Relaxed surfaces of Ba3Ir2O9 (R-3m)

Miller indices refer to the conventional cell with roughly a = 5.8 Å, c = 20.7 Å. A slab's termination, or an adsorbate's site, needn't be the most stable one. Unless it was free, the lattice is the bulk crystal's, which may come from another functional.

A (0001) slab (6 Ba, 4 Ir and 18 O atoms), relaxed in RPBE:
28
Lattice="5.8216 0 0 -2.9108 5.0416 0 0 0 27.978" pbc="T T F"
Ba 0 0 8.067
O 2.911 0.106 8.179
O 1.547 2.468 8.179
O 4.275 2.468 8.179
Ir 2.911 1.681 9.176
O 1.439 0.831 10.401
O 4.382 0.831 10.401
Ba 0 3.361 10.39
O 2.911 3.379 10.401
Ir 0 0 11.643
O 0 1.594 12.633
O -1.531 4.245 12.633
O 1.531 4.245 12.633
Ba 2.911 1.681 12.929
Ba 0 3.361 15.048
O 1.38 0.797 15.345
O 4.442 0.797 15.345
O 2.911 3.448 15.345
Ir 0 0 16.335
O 0 1.662 17.577
Ba 2.911 1.681 17.588
O -1.471 4.211 17.577
O 1.471 4.211 17.577
Ir 0 3.361 18.802
O -1.364 2.574 19.799
O 1.364 2.574 19.799
O 0 4.936 19.799
Ba 0 0 19.912

A (0001) slab with H added as an adsorbate (18 Ba, 1 H, 12 Ir and 54 O atoms, net moment 1 μB), relaxed in RPBE with the first 42 atoms held:
85
Lattice="0 10.0832 0 -8.7323 5.0416 0 0 0 27.978" pbc="T T F"
Ba 0 0 6.817
Ba -2.911 5.042 6.817
Ba -5.822 10.083 6.817
O -4.275 2.468 6.929
O -1.547 2.468 6.929
O -5.822 5.147 6.929
O 0 5.147 6.929
O -7.185 7.51 6.929
O -4.458 7.51 6.929
O -1.364 7.51 6.929
O -2.911 10.189 6.929
O -7.369 12.551 6.929
Ir -2.911 1.681 7.926
Ir -5.822 6.722 7.926
Ir 0 6.722 7.926
Ba -5.822 3.361 9.14
Ba 0 3.361 9.14
Ba -2.911 8.403 9.14
O -1.439 0.831 9.151
O -2.911 3.379 9.151
O -7.293 5.873 9.151
O -4.35 5.873 9.151
O -1.471 5.873 9.151
O -5.822 8.421 9.151
O 0 8.421 9.151
O -7.261 10.914 9.151
O -4.382 10.914 9.151
Ir 0 0 10.393
Ir -2.911 5.042 10.393
Ir -5.822 10.083 10.393
O 0 1.594 11.383
O -7.352 4.245 11.383
O -4.291 4.245 11.383
O -1.531 4.245 11.383
O -2.911 6.635 11.383
O -7.202 9.286 11.383
O -4.442 9.286 11.383
O -1.38 9.286 11.383
O -5.822 11.677 11.383
Ba -2.911 1.681 11.679
Ba -5.822 6.722 11.679
Ba 0 6.722 11.679
Ba -0.041 3.337 13.747
Ba -2.943 8.364 13.787
Ba -5.871 13.436 13.787
O -2.94 3.409 14.093
O -4.305 5.819 14.068
O -5.822 8.479 14.052
O -0.024 8.487 14.067
O -7.211 10.885 14.053
O -1.428 10.874 14.093
O -7.417 5.85 14.204
O -1.553 5.777 14.204
O -4.47 10.864 14.172
Ir -2.988 4.981 15.119
Ir -5.888 10.045 15.082
Ir -0.092 10.047 15.119
O -7.497 9.116 16.102
O -4.521 4.13 16.226
O -1.594 9.144 16.226
Ba -5.888 6.686 16.337
Ba -0.065 6.683 16.337
Ba -2.98 11.724 16.328
O -3.053 6.626 16.395
O -4.541 9.186 16.397
O -5.958 11.641 16.397
O -7.431 14.209 16.394
O -0.187 1.53 16.478
O -1.678 4.115 16.478
Ir -0.006 3.358 17.522
Ir -2.981 8.373 17.556
Ir -5.882 13.398 17.556
O -5.84 4.917 18.52
O -7.335 7.62 18.489
O -1.573 7.608 18.52
O -8.711 10.004 18.489
O -2.921 9.978 18.511
O -4.463 12.648 18.511
O -4.292 7.62 18.647
O -7.19 12.64 18.647
Ba -3.012 5.081 18.673
Ba -0.016 9.976 18.673
Ba -5.848 10.068 18.702
O -1.278 2.624 18.955
H -0.808 2.896 19.764

A (0001) slab with H added as an adsorbate (18 Ba, 1 H, 12 Ir and 54 O atoms, net moment 1 μB), relaxed in RPBE with the first 42 atoms held:
85
Lattice="0 10.0832 0 -8.7323 5.0416 0 0 0 27.978" pbc="T T F"
Ba 0 0 6.817
Ba -2.911 5.042 6.817
Ba -5.822 10.083 6.817
O -4.275 2.468 6.929
O -1.547 2.468 6.929
O -5.822 5.147 6.929
O 0 5.147 6.929
O -7.185 7.51 6.929
O -4.458 7.51 6.929
O -1.364 7.51 6.929
O -2.911 10.189 6.929
O -7.369 12.551 6.929
Ir -2.911 1.681 7.926
Ir -5.822 6.722 7.926
Ir 0 6.722 7.926
Ba -5.822 3.361 9.14
Ba 0 3.361 9.14
Ba -2.911 8.403 9.14
O -1.439 0.831 9.151
O -2.911 3.379 9.151
O -7.293 5.873 9.151
O -4.35 5.873 9.151
O -1.471 5.873 9.151
O -5.822 8.421 9.151
O 0 8.421 9.151
O -7.261 10.914 9.151
O -4.382 10.914 9.151
Ir 0 0 10.393
Ir -2.911 5.042 10.393
Ir -5.822 10.083 10.393
O 0 1.594 11.383
O -7.352 4.245 11.383
O -4.291 4.245 11.383
O -1.531 4.245 11.383
O -2.911 6.635 11.383
O -7.202 9.286 11.383
O -4.442 9.286 11.383
O -1.38 9.286 11.383
O -5.822 11.677 11.383
Ba -2.911 1.681 11.679
Ba -5.822 6.722 11.679
Ba 0 6.722 11.679
Ba -0.041 3.328 13.765
Ba -2.938 8.343 13.771
Ba -5.887 13.437 13.776
O -2.933 3.423 14.075
O -4.295 5.837 14.097
O -5.841 8.454 14.063
O -7.249 10.844 14.075
O -4.514 10.846 14.147
O -1.419 10.852 14.083
O -8.712 13.522 14.07
O -1.56 5.792 14.261
O -7.415 5.857 14.266
Ir -2.998 4.971 15.148
Ir -5.91 10.019 15.093
Ir -0.099 10.026 15.142
O -7.507 9.048 16.147
O -4.556 4.087 16.172
O -1.625 9.06 16.155
Ba -3.023 11.692 16.199
Ba -5.875 6.681 16.367
Ba -0.058 6.678 16.363
O -4.536 9.184 16.396
O -5.978 11.619 16.407
O -0.274 1.458 16.531
O -1.687 4.072 16.488
O -3.085 6.577 16.491
O -7.45 14.201 16.456
Ir -0.069 3.313 17.555
Ir -2.961 8.405 17.565
Ir -5.841 13.389 17.561
O -4.391 2.553 18.471
O -5.765 4.913 18.519
O -7.41 7.566 18.499
O -1.548 7.65 18.534
O -8.729 10.002 18.48
O -2.825 10.055 18.451
O -4.268 7.727 18.709
Ba -5.915 10.061 18.704
O -7.118 12.641 18.701
H -2.057 2.085 18.78
Ba -2.903 5.124 18.775
Ba -8.655 15.022 18.755
O -1.343 2.691 19.055

A (0001) slab (18 Ba, 12 Ir and 54 O atoms), relaxed in RPBE with the first 42 atoms held:
84
Lattice="0 10.0832 0 -8.7323 5.0416 0 0 0 27.978" pbc="T T F"
Ba 0 0 6.817
Ba -2.911 5.042 6.817
Ba -5.822 10.083 6.817
O -4.275 2.468 6.929
O -1.547 2.468 6.929
O -5.822 5.147 6.929
O 0 5.147 6.929
O -7.185 7.51 6.929
O -4.458 7.51 6.929
O -1.364 7.51 6.929
O -2.911 10.189 6.929
O -7.369 12.551 6.929
Ir -2.911 1.681 7.926
Ir -5.822 6.722 7.926
Ir 0 6.722 7.926
Ba -5.822 3.361 9.14
Ba 0 3.361 9.14
Ba -2.911 8.403 9.14
O -1.439 0.831 9.151
O -2.911 3.379 9.151
O -7.293 5.873 9.151
O -4.35 5.873 9.151
O -1.471 5.873 9.151
O -5.822 8.421 9.151
O 0 8.421 9.151
O -7.261 10.914 9.151
O -4.382 10.914 9.151
Ir 0 0 10.393
Ir -2.911 5.042 10.393
Ir -5.822 10.083 10.393
O 0 1.594 11.383
O -7.352 4.245 11.383
O -4.291 4.245 11.383
O -1.531 4.245 11.383
O -2.911 6.635 11.383
O -7.202 9.286 11.383
O -4.442 9.286 11.383
O -1.38 9.286 11.383
O -5.822 11.677 11.383
Ba -2.911 1.681 11.679
Ba -5.822 6.722 11.679
Ba 0 6.722 11.679
Ba -5.818 3.364 13.79
Ba -8.727 8.405 13.791
Ba -2.906 8.405 13.79
O -1.373 0.801 14.088
O -2.903 3.452 14.088
O -7.345 5.843 14.088
O -4.283 5.843 14.088
O -1.523 5.843 14.088
O -5.815 8.493 14.088
O -7.195 10.884 14.088
O -4.435 10.884 14.087
O -8.724 13.535 14.088
Ir -8.725 5.046 15.078
Ir -2.903 5.046 15.078
Ir -5.814 10.087 15.078
Ba -2.904 1.685 16.331
O -7.284 4.216 16.32
O -4.342 4.214 16.319
O -1.464 4.216 16.32
O -8.725 6.707 16.32
Ba -5.813 6.727 16.331
O -2.902 6.708 16.32
O -7.254 9.256 16.32
O -4.375 9.256 16.319
O -1.432 9.257 16.319
O -5.815 11.75 16.319
Ba -8.724 11.769 16.331
Ir -5.813 3.367 17.544
Ir -8.724 8.408 17.545
Ir -2.902 8.407 17.544
O -4.45 2.578 18.54
O -1.355 2.579 18.541
O -5.812 4.941 18.541
O -7.36 7.62 18.541
O -4.266 7.62 18.541
O -1.538 7.621 18.541
O -8.723 9.983 18.541
O -2.903 9.982 18.54
O -7.177 12.663 18.541
Ba -8.726 5.047 18.654
Ba -2.902 5.045 18.654
Ba -5.813 10.088 18.653

A (0001) slab with CH3 added as an adsorbate (18 Ba, 1 C, 3 H, 12 Ir and 54 O atoms, net moment 1 μB), relaxed in RPBE with the first 42 atoms held:
88
Lattice="0 10.0832 0 -8.7323 5.0416 0 0 0 27.978" pbc="T T F"
Ba 0 0 6.817
Ba -2.911 5.042 6.817
Ba -5.822 10.083 6.817
O -4.275 2.468 6.929
O -1.547 2.468 6.929
O -5.822 5.147 6.929
O 0 5.147 6.929
O -7.185 7.51 6.929
O -4.458 7.51 6.929
O -1.364 7.51 6.929
O -2.911 10.189 6.929
O -7.369 12.551 6.929
Ir -2.911 1.681 7.926
Ir -5.822 6.722 7.926
Ir 0 6.722 7.926
Ba -5.822 3.361 9.14
Ba 0 3.361 9.14
Ba -2.911 8.403 9.14
O -1.439 0.831 9.151
O -2.911 3.379 9.151
O -7.293 5.873 9.151
O -4.35 5.873 9.151
O -1.471 5.873 9.151
O -5.822 8.421 9.151
O 0 8.421 9.151
O -7.261 10.914 9.151
O -4.382 10.914 9.151
Ir 0 0 10.393
Ir -2.911 5.042 10.393
Ir -5.822 10.083 10.393
O 0 1.594 11.383
O -7.352 4.245 11.383
O -4.291 4.245 11.383
O -1.531 4.245 11.383
O -2.911 6.635 11.383
O -7.202 9.286 11.383
O -4.442 9.286 11.383
O -1.38 9.286 11.383
O -5.822 11.677 11.383
Ba -2.911 1.681 11.679
Ba -5.822 6.722 11.679
Ba 0 6.722 11.679
Ba -0.035 3.341 13.759
Ba -2.938 8.367 13.786
Ba -5.866 13.438 13.786
O -2.932 3.41 14.094
O -4.304 5.816 14.068
O -5.816 8.483 14.059
O -0.024 8.49 14.066
O -7.206 10.887 14.062
O -1.425 10.879 14.097
O -1.549 5.781 14.189
O -7.412 5.854 14.19
O -4.462 10.87 14.169
Ir -2.977 4.984 15.113
Ir -5.875 10.052 15.086
Ir -0.083 10.053 15.114
O -7.482 9.12 16.124
O -4.499 4.137 16.238
O -1.575 9.154 16.237
Ba -5.885 6.689 16.325
Ba -0.059 6.682 16.326
Ba -2.962 11.734 16.337
O -3.043 6.642 16.378
O -4.522 9.197 16.393
O -5.939 11.648 16.397
O -7.409 14.209 16.375
O -0.168 1.533 16.476
O -1.662 4.128 16.472
Ir -8.724 8.406 17.544
Ir -2.974 8.379 17.552
Ir -5.873 13.4 17.553
O -5.841 4.921 18.516
O -7.323 7.613 18.492
O -1.572 7.603 18.518
O -8.71 10.018 18.491
O -2.916 9.977 18.522
O -4.462 12.651 18.525
O -4.292 7.621 18.633
O -7.191 12.642 18.633
Ba -3.028 5.107 18.651
Ba -0.003 9.949 18.651
Ba -5.833 10.076 18.695
O -1.304 2.61 18.92
C -0.998 2.791 20.294
H -0.029 2.334 20.578
H -0.897 3.86 20.57
H -1.808 2.333 20.888

A (0001) slab (18 Ba, 12 Ir and 54 O atoms), relaxed in RPBE with the first 42 atoms held:
84
Lattice="0 10.0832 0 -8.7323 5.0416 0 0 0 27.978" pbc="T T F"
Ba 0 0 6.817
Ba -2.911 5.042 6.817
Ba -5.822 10.083 6.817
O -4.275 2.468 6.929
O -1.547 2.468 6.929
O -5.822 5.147 6.929
O 0 5.147 6.929
O -7.185 7.51 6.929
O -4.458 7.51 6.929
O -1.364 7.51 6.929
O -2.911 10.189 6.929
O -7.369 12.551 6.929
Ir -2.911 1.681 7.926
Ir -5.822 6.722 7.926
Ir 0 6.722 7.926
Ba -5.822 3.361 9.14
Ba 0 3.361 9.14
Ba -2.911 8.403 9.14
O -1.439 0.831 9.151
O -2.911 3.379 9.151
O -7.293 5.873 9.151
O -4.35 5.873 9.151
O -1.471 5.873 9.151
O -5.822 8.421 9.151
O 0 8.421 9.151
O -7.261 10.914 9.151
O -4.382 10.914 9.151
Ir 0 0 10.393
Ir -2.911 5.042 10.393
Ir -5.822 10.083 10.393
O 0 1.594 11.383
O -7.352 4.245 11.383
O -4.291 4.245 11.383
O -1.531 4.245 11.383
O -2.911 6.635 11.383
O -7.202 9.286 11.383
O -4.442 9.286 11.383
O -1.38 9.286 11.383
O -5.822 11.677 11.383
Ba -2.911 1.681 11.679
Ba -5.822 6.722 11.679
Ba 0 6.722 11.679
Ba -0.028 3.345 13.798
Ba -2.94 8.382 13.803
Ba -5.854 13.429 13.803
O -2.938 3.425 14.088
O -7.392 5.823 14.144
O -4.321 5.819 14.083
O -1.564 5.812 14.144
O -5.846 8.472 14.079
O -0.03 8.473 14.083
O -7.229 10.866 14.08
O -4.474 10.861 14.145
O -1.413 10.867 14.088
Ir -2.966 5.007 15.096
Ir -5.875 10.052 15.092
Ir -0.058 10.052 15.096
O -4.449 4.152 16.276
Ba -5.87 6.695 16.344
Ba -0.047 6.693 16.344
O -7.369 9.188 16.26
O -1.538 9.194 16.276
O -0.092 1.599 16.376
O -1.57 4.162 16.376
O -2.999 6.649 16.362
O -4.479 9.203 16.366
O -5.912 11.685 16.366
Ba -2.959 11.736 16.352
O -7.383 14.244 16.362
Ir -0.048 3.333 17.562
Ir -2.964 8.369 17.559
Ir -5.877 13.414 17.559
O -5.849 4.92 18.533
O -0.014 4.926 18.529
O -7.384 7.606 18.529
O -1.575 7.598 18.534
O -2.94 9.959 18.535
O -4.489 12.639 18.536
O -1.379 2.565 18.615
O -4.301 7.597 18.598
O -7.215 12.643 18.598
Ba -2.957 5.011 18.673
Ba -5.861 10.06 18.675
Ba -0.049 10.058 18.673
